Relaxed structures from a DFT study of interstitial O near the interface of amorphous Al2O3 on amorphous InGa3Zn2O8

They can include metastable forms and reference structures, such as a clean host or a free molecule. Learned potentials proposed many of the starting structures, and made any amorphous part.

A periodic cell (Al52Ga30In10O159Zn20, charge +2), relaxed in r2SCAN:
271
Lattice="11 0 0 0 11 0 0 0 25.3497" pbc="T T T"
Ga 8.343 3.865 0.223
O 7.851 9.387 0.223
O 0.27 9.911 0.282
In 2.513 3.904 0.402
Zn 7.525 0.328 0.71
Zn 3.598 0.683 0.67
O 5.61 7.184 0.744
Ga 9.57 9.111 0.913
Ga 5.535 5.227 0.964
Ga 3.39 7.325 1.021
O 5.779 3.191 1.208
O 8.905 5.437 1.183
O 3.672 5.46 1.165
In 10.928 6.188 1.189
O 1.479 7.722 1.23
O 8.999 2.807 1.609
O 2.959 2.295 1.659
Zn 10.945 2.887 1.664
O 3.297 10.111 1.727
O 0.354 1 1.758
Zn 1.441 9.767 1.887
O 8.977 10.552 2.149
O 6.273 0.352 2.203
O 0.74 4.511 2.33
O 9.842 7.79 2.292
Ga 6.039 2.099 2.623
O 5.992 5.493 2.81
Zn 8.272 6.396 2.775
O 3.901 7.808 2.785
O 7.242 7.989 3.105
Ga 10.265 0.422 3.154
Zn 8.717 3.675 3.263
Ga 5.6 7.276 3.315
Ga 2.8 1.978 3.432
Ga 3.844 9.854 3.451
In 7.286 10.006 3.485
O 0.379 9.884 3.591
O 4.62 2.505 3.847
O 7.271 2.495 3.941
Zn 4.734 4.547 3.882
Ga 10.678 8.157 3.881
O 2.855 0.327 4.139
Ga 1.279 4.753 4.062
O 0.869 6.736 4.097
O 9.978 1.893 4.301
O 8.689 5.232 4.338
Zn 2.78 7.129 4.33
O 5.412 9.749 4.401
O 1.748 2.917 4.571
O 3.076 5.202 4.657
O 8.643 10.715 4.945
O 2.946 8.903 5.042
Ga 8.265 1.55 5.213
O 5.15 7.197 5.151
Zn 1.6 10.332 5.152
O 9.967 8.074 5.547
Ga 5.387 2.383 5.567
O 5.781 4.2 5.625
O 0.519 4.657 5.818
Zn 10.681 2.884 5.89
Ga 4.616 8.831 5.967
O 6.619 1.139 6.115
Zn 0.05 6.503 6.14
In 7.689 4.894 6.154
Zn 4.782 5.865 6.415
O 8.698 2.921 6.532
In 2.422 3.832 6.555
In 9.155 9.609 6.709
O 0.574 10.269 6.736
O 3.968 2.359 6.752
O 4.538 10.406 7.011
O 9.363 5.934 7.179
O 7.133 9.152 7.242
O 1.419 7.067 7.391
Ga 6.313 10.78 7.388
O 0.908 2.454 7.468
O 6.394 5.939 7.589
O 3.66 5.061 7.748
Zn 1.488 0.595 7.78
O 4.277 7.99 7.771
Ga 0.877 8.719 7.818
O 8.903 0.264 8.094
O 9.823 5.219 8.185
Ga 4.425 1.852 8.458
In 8.027 2.19 8.527
O 10.119 8.738 8.456
O 6.122 1.13 8.705
Zn 2.918 6.7 8.688
Ga 3.878 9.723 8.695
In 6.23 7.775 8.776
O 3.129 0.665 8.889
Ga 5.443 4.78 8.931
O 2.065 9.403 8.985
O 7.122 3.97 9.133
Ga 0.36 2.713 9.263
O 4.496 3.249 9.642
O 5.514 9.647 9.637
O 0.271 0.828 9.721
O 9.629 3.098 9.662
O 1.627 3.923 9.829
Ga 9.59 10.922 9.818
Zn 8.651 4.968 9.898
O 4.925 6.266 9.925
O 7.85 7.15 9.938
Ga 9.546 7.856 9.957
Zn 1.928 10.999 10.384
O 10.162 6.234 10.523
Zn 6.288 0.19 10.593
O 8.186 0.937 10.597
O 2.296 6.889 10.677
Ga 3.102 3.297 10.829
O 9.795 9.444 10.984
In 0.875 5.36 11.245
O 3.055 9.798 11.338
O 2.446 1.716 11.504
In 9.186 2.489 11.742
Ga 4.302 6.418 11.689
Zn 7.717 6.421 11.853
Ga 2.198 8.331 11.929
O 5.297 1.063 12.027
O 8.212 4.519 12.024
O 3.494 4.668 12.018
O 10.998 3.513 12.084
O 5.956 7.04 12.352
Zn 3.693 0.168 12.554
O 10.302 0.989 12.833
Ga 1.074 1.526 12.785
Ga 9.838 9.128 12.859
O 3.435 7.471 13.025
O 8.423 7.921 12.97
O 0.607 8.325 12.972
O 0.732 5.633 13.322
Ga 6.172 1.899 13.372
O 1.967 0.03 13.487
Ga 6.649 8.334 13.524
O 8.027 2.144 13.578
O 6.002 3.724 13.585
Al 7.835 4.132 13.756
Zn 4.121 4.178 13.751
O 6.513 10.124 13.758
Al 0.169 4.059 13.855
O 1.375 2.767 14.043
Al 0.733 7.075 14.277
O 9.712 10.021 14.462
Ga 9.462 0.928 14.609
O 9.527 4.042 14.553
O 7.501 5.648 14.724
Al 3.741 7.525 14.843
O 4.208 5.729 15.01
O 5.517 1.421 15.093
O 5.773 7.651 15.084
O 3.402 9.331 15.098
Al 2.031 10.484 15.135
O 2.095 6.847 15.321
O 10.344 7.295 15.301
Al 6.464 10.901 15.312
O 3.309 3.46 15.502
Al 5.891 5.818 15.594
Al 8.779 6.517 15.694
Al 1.516 2.519 15.816
O 8.066 0.412 15.897
O 10.559 1.92 15.878
O 0.829 4.303 15.854
Al 2.541 5.153 15.852
O 2.337 0.959 16.044
Al 9.985 8.997 15.962
O 0.717 9.664 16.04
O 8.299 8.234 16.092
Al 4.812 2.736 16.16
Al 9.853 3.595 16.359
O 5.866 4.152 16.438
O 5.774 9.84 16.514
Al 6.628 8.245 16.722
Al 4.11 9.386 16.736
O 9.039 5.211 16.902
O 8.161 2.899 16.952
O 4.106 7.67 17.012
O 6.737 6.396 17.151
Al 7.372 4.447 17.343
Al 8.046 1.241 17.47
O 2.642 5.314 17.602
O 4.391 1.98 17.657
O 2.972 10.216 17.674
O 1.628 2.587 17.759
Al 1.216 9.645 17.77
Al 2.769 1.05 17.912
Al 2.935 6.99 18.135
O 10.264 9.135 18.096
O 10.408 3.5 18.184
O 1.479 7.979 18.245
O 6.618 0.649 18.325
Al 1.275 4.348 18.342
O 9.442 0.834 18.48
Al 0.005 1.825 18.523
O 6.924 8.565 18.453
O 0.984 0.234 18.576
O 0.209 5.752 18.613
Al 9.542 5.074 18.948
Al 7.328 6.859 18.911
Al 10.829 7.464 18.941
O 7.59 4.809 19.067
O 9.079 6.889 19.078
Al 5.22 1.596 19.205
Al 9.534 10.263 19.339
Al 6.466 10.099 19.357
O 3.484 0.976 19.668
O 4.828 9.372 19.683
O 3.548 6.816 19.767
O 6.045 2.943 20.131
O 1.973 4.253 20.063
O 6.051 6.472 20.089
O 0.551 1.917 20.241
O 8.035 10.082 20.229
Al 1.072 0.17 20.468
Al 6.233 4.729 20.517
O 5.796 0.49 20.619
Al 4.976 7.836 20.641
O 2.206 9.767 20.601
O 9.849 4.713 20.674
O 0.258 7.519 20.678
Al 3.881 10.522 20.676
Al 3.024 5.507 20.802
O 10.529 10.326 20.764
Al 1.393 3.039 21.241
O 4.451 4.634 21.399
Al 6.648 1.844 21.478
Al 0.107 5.825 21.534
Al 1.815 8.184 21.54
O 6.324 8.585 21.653
O 1.865 6.276 21.891
O 3.67 8.181 21.904
Al 7.692 9.589 21.9
O 8.328 2.354 21.974
O 7.26 4.895 22.032
Al 8.936 4.21 22.142
O 1.086 0.425 22.269
O 2.768 2.458 22.254
O 0.501 4.005 22.384
O 4.002 10.939 22.491
Al 10.71 10.195 22.588
Al 4.209 3.406 22.658
O 9.182 9.071 22.717
O 5.7 2.47 22.846
O 9.856 6.047 22.769
O 7.186 0.106 22.863
Al 2.561 0.831 23.044
O 0.902 8.848 23.042
Al 8.518 1.365 23.464
Al 6.654 5.773 23.455
O 5.075 6.404 23.469
Al 9.313 7.488 23.541
Al 4.271 7.924 23.512
Al 5.459 10.814 23.536
O 10.024 0.489 23.879
O 9.315 3.78 23.941
Al 0.08 3.979 24.058
O 7.649 7.122 24.053
O 5.445 9.151 24.162
O 4.1 3.503 24.421
O 2.148 0.556 24.7
O 2.936 8.015 24.662
Al 5.752 2.614 24.766
O 6.683 4.579 24.828
Al 1.116 8.406 24.792
O 5.183 0.876 24.915
O 7.583 1.937 24.874
O 0.963 5.178 24.987
O 10.33 7.715 24.983
O 0.562 2.612 25.073
Al 6.643 8.201 25.081
Al 0.437 0.767 25.222

A periodic cell (Al52Ga30In10O159Zn20, charge +2), relaxed in r2SCAN:
271
Lattice="11 0 0 0 11 0 0 0 25.3497" pbc="T T T"
Ga 8.346 3.879 0.225
O 7.84 9.386 0.231
O 0.272 9.915 0.274
In 2.517 3.909 0.381
Zn 7.5 0.329 0.702
Zn 3.597 0.709 0.679
O 5.619 7.179 0.763
Ga 9.565 9.12 0.911
Ga 5.535 5.226 0.975
Ga 3.374 7.319 1.03
O 5.759 3.198 1.205
O 3.668 5.459 1.167
O 8.885 5.455 1.186
In 10.906 6.193 1.192
O 1.468 7.724 1.243
O 9.009 2.828 1.609
O 0.351 1.012 1.743
O 2.935 2.318 1.668
Zn 10.958 2.904 1.656
O 3.298 10.128 1.728
Zn 1.442 9.79 1.875
O 8.971 10.563 2.136
O 6.263 0.373 2.21
O 9.838 7.804 2.302
O 0.69 4.54 2.37
Ga 6.034 2.123 2.629
O 5.984 5.493 2.825
Zn 8.271 6.399 2.796
O 3.892 7.815 2.784
Ga 10.255 0.442 3.135
O 7.241 7.99 3.13
Zn 8.742 3.691 3.272
Ga 5.595 7.282 3.305
Ga 2.783 2.018 3.445
Ga 3.843 9.878 3.451
In 7.277 10.011 3.468
O 0.382 9.913 3.579
O 4.607 2.534 3.851
O 7.273 2.53 3.931
Zn 4.72 4.571 3.907
Ga 10.687 8.19 3.877
O 2.868 0.362 4.14
Ga 1.24 4.78 4.097
O 0.862 6.766 4.159
O 9.972 1.907 4.284
Zn 2.79 7.141 4.338
O 8.717 5.247 4.374
O 5.408 9.752 4.398
O 1.718 2.941 4.596
O 3.049 5.211 4.677
O 8.633 10.727 4.917
O 2.939 8.926 5.038
O 5.117 7.2 5.144
Zn 1.604 10.366 5.133
Ga 8.248 1.553 5.193
O 9.983 8.129 5.547
Ga 5.357 2.394 5.575
O 5.777 4.205 5.648
Zn 10.676 2.882 5.888
O 0.467 4.693 5.859
Ga 4.609 8.842 5.963
O 6.588 1.136 6.074
In 7.71 4.859 6.158
Zn 0.019 6.545 6.166
Zn 4.798 5.878 6.432
O 8.691 2.882 6.514
In 2.406 3.871 6.574
In 9.133 9.639 6.685
O 0.616 10.333 6.733
O 3.943 2.374 6.766
O 4.533 10.416 7.013
O 7.124 9.159 7.233
O 1.37 7.126 7.447
Ga 6.314 10.797 7.366
O 0.91 2.487 7.469
O 6.408 5.948 7.594
O 9.643 6.528 7.682
Zn 1.548 0.658 7.755
O 3.643 5.103 7.753
O 9.119 5.322 7.817
O 4.281 8.001 7.769
Ga 0.883 8.812 7.83
O 8.877 0.294 8.028
Ga 4.433 1.872 8.468
In 8.029 2.186 8.521
O 10.144 8.996 8.55
O 6.121 1.133 8.694
Zn 2.926 6.744 8.702
Ga 3.897 9.742 8.702
In 6.239 7.788 8.785
O 3.142 0.682 8.908
Ga 5.463 4.793 8.95
O 2.099 9.403 9.012
O 7.111 3.946 9.179
Ga 0.366 2.712 9.276
O 9.632 3.138 9.603
O 4.494 3.27 9.644
O 5.518 9.649 9.65
O 0.275 0.828 9.702
Ga 9.633 10.826 9.719
O 1.64 3.933 9.814
Zn 8.691 4.96 9.869
O 4.934 6.282 9.926
Ga 9.585 7.839 9.906
O 7.862 7.202 9.953
Zn 1.925 0.011 10.392
O 10.19 6.211 10.441
O 8.234 0.894 10.54
Zn 6.323 0.183 10.586
O 2.317 6.912 10.685
Ga 3.103 3.312 10.831
O 9.807 9.414 11.008
In 0.891 5.394 11.21
O 3.047 9.819 11.362
O 2.451 1.739 11.528
In 9.17 2.446 11.697
Ga 4.321 6.425 11.695
Zn 7.748 6.412 11.836
O 5.319 1.06 12.013
O 10.99 3.497 11.989
O 8.247 4.51 12.033
O 3.494 4.682 12.021
Ga 2.213 8.341 11.955
O 5.981 7.021 12.351
Zn 3.713 0.18 12.56
Ga 1.097 1.544 12.824
O 10.321 1.027 12.861
Ga 9.843 9.098 12.859
O 3.458 7.473 13.033
O 8.443 7.879 13.004
O 0.628 8.313 12.995
O 0.692 5.619 13.305
Ga 6.177 1.904 13.365
O 1.99 0.06 13.511
Ga 6.669 8.313 13.528
O 8.032 2.145 13.559
O 6.006 3.727 13.576
Al 0.082 4.039 13.702
O 6.527 10.107 13.748
Al 7.843 4.122 13.752
Zn 4.128 4.187 13.752
O 1.306 2.834 14.079
Al 0.734 7.049 14.284
O 9.725 10.01 14.456
Ga 9.478 0.92 14.617
O 9.547 4.035 14.563
O 7.514 5.63 14.732
Al 3.751 7.515 14.855
O 4.225 5.722 15.021
O 5.523 1.412 15.081
O 5.785 7.641 15.085
O 3.399 9.323 15.097
Al 2.034 10.483 15.15
O 2.103 6.809 15.311
O 10.354 7.281 15.316
Al 6.476 10.893 15.298
O 3.313 3.449 15.491
Al 5.906 5.807 15.599
Al 8.785 6.508 15.702
Al 1.488 2.518 15.85
O 8.075 0.406 15.89
O 10.564 1.909 15.898
Al 2.573 5.138 15.884
O 2.334 0.965 16.047
Al 9.991 8.988 15.959
O 0.718 9.661 16.048
O 0.87 4.287 16.103
O 8.305 8.227 16.093
Al 4.815 2.723 16.155
Al 9.876 3.588 16.38
O 5.872 4.138 16.438
O 5.782 9.838 16.504
Al 6.632 8.24 16.72
Al 4.117 9.392 16.73
O 8.168 2.886 16.947
O 9.044 5.199 16.907
O 4.115 7.677 17.005
O 6.744 6.389 17.153
Al 7.38 4.429 17.344
Al 8.056 1.229 17.47
O 2.708 5.321 17.629
O 4.397 1.968 17.653
O 2.973 10.214 17.669
O 1.629 2.541 17.804
Al 1.218 9.636 17.779
Al 2.772 1.043 17.923
Al 2.958 6.998 18.145
O 10.267 9.117 18.102
O 10.387 3.476 18.216
Al 1.258 4.349 18.233
O 1.489 7.97 18.246
O 6.625 0.638 18.324
O 6.928 8.56 18.45
O 9.443 0.815 18.489
O 0.978 0.208 18.603
Al 0.007 1.812 18.555
O 0.202 5.747 18.594
Al 7.33 6.852 18.91
Al 10.832 7.453 18.934
Al 9.544 5.059 18.957
O 7.588 4.8 19.069
O 9.079 6.878 19.089
Al 5.227 1.586 19.202
Al 9.539 10.245 19.346
Al 6.472 10.092 19.358
O 3.498 0.963 19.67
O 4.837 9.364 19.694
O 3.557 6.831 19.78
O 1.948 4.26 20.028
O 6.047 2.936 20.129
O 6.055 6.47 20.092
O 8.038 10.063 20.236
O 0.539 1.893 20.273
Al 1.068 0.15 20.486
Al 6.231 4.723 20.512
O 5.808 0.483 20.621
O 2.212 9.757 20.608
O 9.844 4.708 20.686
O 0.265 7.501 20.674
Al 4.979 7.83 20.656
Al 3.887 10.514 20.683
Al 3.016 5.492 20.767
O 10.528 10.301 20.777
Al 1.394 3.051 21.217
O 4.444 4.626 21.381
Al 6.646 1.841 21.477
Al 0.114 5.809 21.539
Al 1.824 8.175 21.544
O 6.325 8.572 21.673
O 1.875 6.272 21.876
O 3.674 8.185 21.919
Al 7.69 9.583 21.91
O 8.325 2.349 21.978
O 7.253 4.891 22.032
Al 8.922 4.198 22.142
O 2.763 2.451 22.236
O 1.089 0.392 22.288
O 0.522 4.016 22.383
O 4.006 10.941 22.497
Al 4.204 3.4 22.642
Al 10.708 10.179 22.6
O 9.178 9.066 22.731
O 5.698 2.47 22.842
O 9.871 6.047 22.781
O 7.185 0.099 22.874
Al 2.562 0.833 23.044
O 0.897 8.823 23.046
Al 8.514 1.36 23.469
Al 6.648 5.769 23.456
O 5.07 6.398 23.476
Al 9.311 7.482 23.548
Al 4.268 7.918 23.525
Al 5.457 10.809 23.546
O 10.021 0.489 23.883
O 9.314 3.784 23.937
Al 0.078 3.995 24.05
O 7.647 7.114 24.056
O 5.44 9.146 24.175
O 4.095 3.5 24.405
O 2.154 0.575 24.705
O 2.93 8.008 24.673
Al 5.753 2.623 24.76
O 6.679 4.572 24.826
Al 1.11 8.4 24.798
O 5.186 0.88 24.921
O 7.582 1.942 24.876
O 0.956 5.187 24.998
O 10.32 7.72 24.993
O 0.565 2.625 25.063
Al 6.641 8.192 25.087
Al 0.436 0.778 25.211

A periodic cell (Al52Ga30In10O159Zn20, charge +2, net moment 2 μB), relaxed in r2SCAN:
271
Lattice="11 0 0 0 11 0 0 0 25.3497" pbc="T T T"
Ga 8.349 3.813 0.217
O 7.845 9.386 0.212
O 0.243 9.915 0.264
In 2.53 3.924 0.39
Zn 7.484 0.309 0.692
Zn 3.6 0.719 0.651
Ga 9.555 9.108 0.902
Ga 5.573 5.222 0.959
O 5.882 7.16 0.966
Ga 3.21 7.305 1.047
O 3.701 5.498 1.13
O 5.76 3.169 1.202
O 8.885 5.377 1.23
In 10.871 6.164 1.158
O 1.383 7.713 1.238
O 9.03 2.754 1.598
O 2.92 2.318 1.663
Zn 10.979 2.869 1.653
O 3.265 10.161 1.724
O 0.359 0.964 1.759
Zn 1.398 9.968 1.877
O 6.277 0.356 2.217
O 8.957 10.536 2.151
O 0.716 4.516 2.335
O 9.81 7.78 2.287
Ga 6.036 2.103 2.629
O 3.884 7.835 2.717
O 5.985 5.413 2.836
Zn 8.267 6.407 2.783
Ga 5.618 7.252 3.099
Ga 10.219 0.43 3.154
Zn 8.739 3.68 3.215
O 7.272 7.954 3.33
Ga 2.767 1.985 3.435
Ga 3.817 9.871 3.436
In 7.274 9.992 3.493
O 0.347 9.901 3.598
O 4.596 2.477 3.847
Ga 10.691 8.161 3.843
O 7.269 2.538 3.94
Zn 4.709 4.534 3.905
O 2.812 0.335 4.14
Ga 1.256 4.753 4.06
O 0.915 6.762 4.093
O 9.962 1.906 4.295
O 8.734 5.215 4.339
Zn 2.872 7.112 4.312
O 5.383 9.805 4.392
O 1.7 2.91 4.584
O 3.043 5.165 4.662
O 8.643 10.734 4.941
O 5.036 7.183 5.031
O 2.924 8.91 5.022
Ga 8.25 1.571 5.203
Zn 1.574 10.318 5.151
O 10.016 8.073 5.548
Ga 5.331 2.338 5.569
O 5.708 4.16 5.657
O 0.502 4.691 5.834
Zn 10.709 2.88 5.856
Ga 4.618 8.832 5.908
In 7.628 4.84 6.034
Zn 0.2 6.582 6.047
O 6.611 1.141 6.106
Zn 4.805 5.93 6.406
O 8.691 2.949 6.526
In 2.431 3.858 6.551
In 9.183 9.627 6.691
O 3.917 2.324 6.757
O 0.589 10.271 6.765
O 4.555 10.391 6.996
O 7.169 9.153 7.236
O 9.367 6.029 7.292
Ga 6.328 10.773 7.379
O 0.907 2.476 7.469
O 6.469 5.943 7.515
O 1.396 7.056 7.473
Zn 1.52 0.63 7.748
O 3.703 5.074 7.737
O 4.321 7.966 7.729
Ga 0.88 8.731 7.862
O 8.915 0.286 8.07
O 9.854 5.223 8.089
Ga 4.426 1.846 8.46
In 8.033 2.203 8.524
O 10.115 8.778 8.485
O 6.13 1.133 8.693
Zn 2.957 6.708 8.7
Ga 3.904 9.706 8.669
In 6.269 7.771 8.756
O 3.138 0.645 8.878
Ga 5.459 4.777 8.906
O 2.11 9.362 9.009
O 7.15 3.999 9.13
Ga 0.375 2.701 9.279
O 9.64 3.131 9.646
O 4.508 3.248 9.632
O 5.54 9.644 9.611
O 0.282 0.821 9.719
O 1.642 3.92 9.83
Ga 9.604 10.902 9.788
O 4.96 6.267 9.898
O 7.87 7.129 9.944
Zn 8.645 4.936 10.041
Ga 9.558 7.854 9.985
O 10.224 6.209 10.409
Zn 1.952 10.989 10.376
Zn 6.296 0.193 10.583
O 8.206 0.939 10.572
O 2.357 6.888 10.702
Ga 3.119 3.29 10.831
O 9.796 9.446 10.994
In 0.898 5.361 11.252
O 3.077 9.798 11.348
O 2.451 1.708 11.495
In 9.209 2.455 11.748
Ga 4.272 6.439 11.663
Zn 7.666 6.449 11.88
O 5.306 1.072 12.009
O 8.219 4.55 12.027
O 3.504 4.668 12.01
Ga 2.207 8.348 11.959
O 10.987 3.52 12.079
O 5.919 7.091 12.329
Zn 3.719 0.159 12.566
O 10.319 0.967 12.838
Ga 1.094 1.501 12.794
Ga 9.833 9.14 12.875
O 3.425 7.47 13.046
O 8.401 7.948 12.963
O 0.599 8.323 12.967
O 0.725 5.636 13.315
Ga 6.177 1.903 13.366
O 1.99 0.014 13.492
Ga 6.626 8.36 13.528
O 8.034 2.145 13.557
O 6.013 3.73 13.567
Al 7.842 4.138 13.756
Zn 4.136 4.195 13.75
O 6.492 10.15 13.755
Al 0.174 4.058 13.863
O 1.38 2.76 14.03
Al 0.731 7.075 14.281
O 9.524 4.035 14.547
O 9.71 10.021 14.48
Ga 9.469 0.923 14.623
O 7.501 5.66 14.711
Al 3.739 7.527 14.861
O 4.212 5.734 15.014
O 5.513 1.435 15.085
O 5.775 7.659 15.085
O 3.416 9.333 15.106
Al 2.046 10.483 15.149
O 2.091 6.846 15.324
O 10.338 7.296 15.297
Al 6.454 10.914 15.318
O 3.31 3.466 15.493
Al 5.895 5.826 15.598
Al 8.773 6.523 15.701
Al 1.52 2.525 15.81
O 0.827 4.305 15.82
O 8.058 0.425 15.893
O 10.562 1.923 15.871
Al 2.538 5.155 15.853
O 2.34 0.968 16.039
Al 9.991 8.995 15.987
O 0.726 9.661 16.035
O 8.299 8.241 16.091
Al 4.808 2.744 16.161
Al 9.848 3.594 16.361
O 5.869 4.156 16.431
O 5.776 9.844 16.517
Al 6.635 8.252 16.728
Al 4.115 9.382 16.751
O 9.034 5.207 16.893
O 8.157 2.899 16.951
O 4.102 7.664 17.011
O 6.743 6.401 17.147
Al 7.372 4.447 17.348
Al 8.042 1.243 17.475
O 2.643 5.311 17.601
O 4.388 1.985 17.655
O 2.969 10.221 17.666
O 1.627 2.596 17.752
Al 1.218 9.643 17.768
Al 2.764 1.052 17.91
Al 2.934 6.987 18.147
O 10.261 9.138 18.078
O 10.404 3.496 18.178
O 1.478 7.979 18.238
O 6.613 0.653 18.326
Al 1.285 4.351 18.363
O 9.442 0.831 18.473
Al 0.004 1.825 18.523
O 6.927 8.57 18.455
O 0.988 0.236 18.568
O 0.212 5.746 18.602
Al 9.548 5.078 18.947
Al 7.333 6.864 18.917
Al 10.838 7.456 18.954
O 7.587 4.812 19.07
O 9.081 6.889 19.068
Al 5.213 1.6 19.206
Al 9.528 10.259 19.333
Al 6.462 10.1 19.364
O 3.48 0.975 19.666
O 4.825 9.375 19.681
O 3.538 6.82 19.779
O 6.024 2.958 20.132
O 1.992 4.252 20.073
O 6.049 6.48 20.09
O 0.561 1.915 20.234
O 8.033 10.085 20.23
Al 1.081 0.164 20.462
Al 6.23 4.741 20.523
O 5.793 0.501 20.621
O 2.214 9.759 20.609
O 9.856 4.712 20.67
O 0.266 7.521 20.678
Al 4.987 7.854 20.662
O 10.533 10.331 20.747
Al 3.884 10.52 20.675
Al 3.021 5.521 20.832
Al 1.4 3.034 21.24
O 4.461 4.668 21.441
Al 6.637 1.859 21.473
Al 0.118 5.841 21.52
Al 1.814 8.158 21.54
O 6.309 8.58 21.693
O 1.864 6.254 21.933
O 3.673 8.142 21.933
Al 7.679 9.571 21.894
O 8.317 2.353 21.974
O 7.256 4.903 22.039
Al 8.945 4.228 22.144
O 2.778 2.445 22.247
O 1.087 0.419 22.265
O 0.495 3.978 22.383
O 4.009 10.919 22.499
Al 10.707 10.182 22.563
Al 4.208 3.404 22.659
O 9.182 9.065 22.699
O 5.701 2.478 22.848
O 9.863 6.033 22.763
O 7.18 0.081 22.879
Al 2.567 0.818 23.036
O 0.893 8.844 23.043
Al 8.502 1.341 23.447
Al 6.647 5.761 23.474
Al 9.309 7.481 23.513
Al 4.254 7.905 23.55
Al 5.46 10.763 23.55
O 5.087 6.409 23.683
O 10.017 0.484 23.857
O 9.316 3.786 23.943
Al 0.08 3.969 24.049
O 7.662 7.104 24.044
O 5.415 9.123 24.241
O 4.095 3.483 24.422
O 2.14 0.557 24.695
O 2.899 8.019 24.691
Al 5.757 2.605 24.757
O 6.696 4.543 24.83
Al 1.076 8.414 24.792
O 5.196 0.862 24.913
O 7.588 1.927 24.869
O 0.962 5.164 24.991
O 10.302 7.709 24.973
O 0.548 2.601 25.07
Al 6.659 8.162 25.092
Al 0.414 0.767 25.174
